Relaxed surfaces of SrHfAs2 (R-3m)

Miller indices refer to the conventional cell with roughly a = 4.0 Å, c = 21.2 Å. A slab's termination, or an adsorbate's site, needn't be the most stable one. Unless it was free, the lattice is the bulk crystal's, which may come from another functional.

A (2 1 -3 10) slab (20 As, 10 Hf and 10 Sr atoms), relaxed in r2SCAN+rVV10:
40
Lattice="8.4031 0 0 -1.9054 10.4137 0 0 0 26.2331" pbc="T T F"
As 3.796 0.932 7.695
Sr 6.246 2.704 8.003
As 0.422 4.568 8.367
Hf 2.459 2.932 8.547
As 4.2 4.735 8.891
Sr 6.507 6.609 9.037
Hf 2.239 6.531 9.526
As 0.425 8.434 9.542
As 4.118 8.407 9.858
Hf 2.223 10.388 10.136
Sr 6.474 10.344 10.292
As 2.309 1.944 10.912
As 6.061 1.843 10.969
Sr -0.053 3.854 11.379
Hf 4.255 3.825 11.562
As 2.327 5.783 11.979
As 6.063 5.757 12.103
Sr 0.003 7.725 12.501
Hf 4.202 7.757 12.588
As 2.324 9.655 12.997
As 6.079 9.563 13.236
Hf 6.107 1.048 13.645
Sr 1.903 1.08 13.732
As 4.245 3.048 14.13
As -0.422 3.022 14.254
Hf 6.054 4.98 14.672
Sr 1.958 4.95 14.855
As -0.404 6.861 15.322
As 4.248 6.961 15.264
Sr 1.93 8.875 15.941
Hf 6.18 8.83 16.097
As 6.191 0.397 16.375
As 1.48 0.371 16.691
Hf -0.333 2.274 16.707
Sr 3.801 2.195 17.196
As 6.108 4.07 17.343
Hf -0.554 5.873 17.686
As 1.483 4.237 17.866
Sr 4.063 6.101 18.23
As 6.512 7.873 18.538

A (10-17) slab (28 As, 14 Hf and 14 Sr atoms), relaxed in r2SCAN+rVV10:
56
Lattice="8.0027 0 0 -2.0007 10.7071 0 0 0 31.3012" pbc="T T F"
Sr 6.004 10.228 7.731
As 0.04 8.365 8.484
As 3.963 8.367 8.486
As -0.002 4.812 9.144
Hf 2.001 6.659 9.147
As 4.006 4.837 9.162
Hf 6.004 6.65 9.168
Sr 5.979 2.642 9.931
Sr 2.025 2.651 9.929
As 0.001 0.419 10.611
As 4.002 0.413 10.668
Hf 0.025 9.31 11.049
Hf 3.978 9.311 11.049
As 2 7.462 11.591
As 6.005 7.47 11.612
Sr -0.002 5.21 12.283
Sr 4.005 5.216 12.287
As 2 3.021 12.998
As 6.004 3.02 12.995
Hf 4.001 1.164 13.305
Hf 0.001 1.194 13.355
As 4.012 10.049 13.694
As -0.01 10.05 13.69
Sr 2.001 7.861 14.574
Sr 6.002 7.86 14.574
As 0.002 5.654 15.33
As 4 5.655 15.32
Hf 2.016 3.806 15.651
Hf 5.987 3.804 15.65
As -0.002 1.957 15.971
As 4.003 1.956 15.981
Sr 0 10.458 16.727
Sr 4.001 10.457 16.728
As 1.99 8.269 17.607
As 6.012 8.268 17.612
Hf -0.001 6.416 17.947
Hf 4.002 6.447 17.996
As 1.998 4.591 18.307
As 6.003 4.589 18.304
Sr 0.002 2.401 19.018
Sr 3.998 2.395 19.014
As 1.998 0.141 19.689
As 6.003 0.149 19.71
Hf 2.024 9.007 20.253
Hf 5.977 9.008 20.252
As 4 7.198 20.633
As -0.001 7.192 20.69
Sr 2.023 4.969 21.37
Sr 5.977 4.959 21.372
Hf 1.998 0.961 22.133
As 3.997 2.774 22.139
Hf 6.001 0.952 22.154
As 0.002 2.799 22.157
As 2.039 9.951 22.816
As 5.962 9.953 22.817
Sr -0.002 8.09 23.57

A (11-23) slab (28 As, 14 Hf and 14 Sr atoms), relaxed in r2SCAN+rVV10:
56
Lattice="7.3893 0 0 2.1668 13.6907 0 0 0 28.8683" pbc="T T F"
As 3.036 0.801 7.435
As 5.826 9.7 8.081
Hf 4.819 12.054 8.266
Sr 6.155 0.056 8.476
Sr 7.417 7.02 8.463
As 1.551 4.292 9.129
As 2.607 11.287 9.257
Hf 2.441 1.898 9.787
Hf 3.911 8.865 9.828
As 4.783 6.368 9.874
As 5.877 13.07 10.386
Sr 6.305 3.737 10.513
Sr 7.45 10.475 10.602
As 1.627 7.929 10.992
As 0.35 1.05 11.095
Hf 2.642 5.387 11.302
Hf 3.659 12.314 11.679
As 3.687 2.918 11.907
As 4.777 9.782 12.056
Sr 6.346 7.156 12.428
Sr 5.243 0.38 12.65
As 7.884 4.585 13.032
As 8.944 11.436 13.118
Hf 2.611 8.916 13.451
Hf 1.483 2.111 13.59
As 3.646 6.399 13.782
As 4.73 13.323 13.955
Sr 5.223 3.851 14.434
Sr 6.306 10.697 14.434
As 7.882 8.07 14.913
As 6.799 1.304 15.087
Hf 1.573 5.591 15.278
Hf 2.611 12.478 15.417
As 2.561 3.118 15.836
As 3.668 9.957 15.75
Sr 5.202 7.322 16.218
Sr 4.099 0.547 16.441
As 7.834 11.611 16.813
As 6.758 4.784 16.961
Hf 1.563 9.079 17.19
Hf 0.414 2.316 17.567
As 2.706 6.652 17.774
As 3.596 13.465 17.877
Sr 5.162 10.918 18.267
Sr 4.14 3.965 18.355
As 6.734 8.323 18.483
As 5.662 1.335 18.994
Hf 8.701 12.528 19.04
Hf 8.004 5.805 19.082
As 2.616 10.107 19.611
As 1.505 3.411 19.739
Sr 3.028 0.682 20.405
Sr 4.29 7.646 20.392
Hf 7.793 9.339 20.603
As 6.786 11.694 20.787
As 7.409 6.901 21.433

A (11-26) slab (14 As, 7 Hf and 7 Sr atoms), relaxed in r2SCAN+rVV10:
28
Lattice="6.9306 0 0 2.3102 8.0793 0 0 0 27.2961" pbc="T T F"
As 4.841 6.278 7.741
Sr 5.801 3.421 8.292
Hf 7.006 6.996 8.875
As 6.729 0.518 8.973
As 8.182 4.823 9.477
Hf 3.551 6.221 10.044
Sr 2.293 2.07 10.068
As 4.601 3.921 11.104
As 5.766 7.47 11.069
Sr 5.782 1.18 11.891
Hf 6.974 5.154 11.989
As 2.332 6.472 12.632
As 1.182 2.895 12.885
Sr 2.31 0.152 13.648
Hf 3.465 4.192 13.648
As 5.749 5.489 14.411
As 4.599 1.912 14.665
Hf 6.887 3.23 15.307
Sr 8.079 7.205 15.405
As 1.164 0.915 16.227
As 2.33 4.463 16.192
Sr 4.638 6.314 17.228
Hf 3.38 2.164 17.252
As 5.679 3.562 17.819
As 7.132 7.866 18.323
Hf 6.855 1.388 18.421
Sr 8.06 4.963 19.004
As 2.089 2.106 19.555
